Relaxed crystal structures

Hf4N5 (I4/m), relaxed in LDA:
{"group": "I4/m", "cell": {"a": 7.047, "c": 4.371}, "sites": [["Hf", "8h", 0.1036, 0.2907, 0], ["N", "2a", 0, 0, 0], ["N", "8h", 0.1845, 0.6073, 0]]}
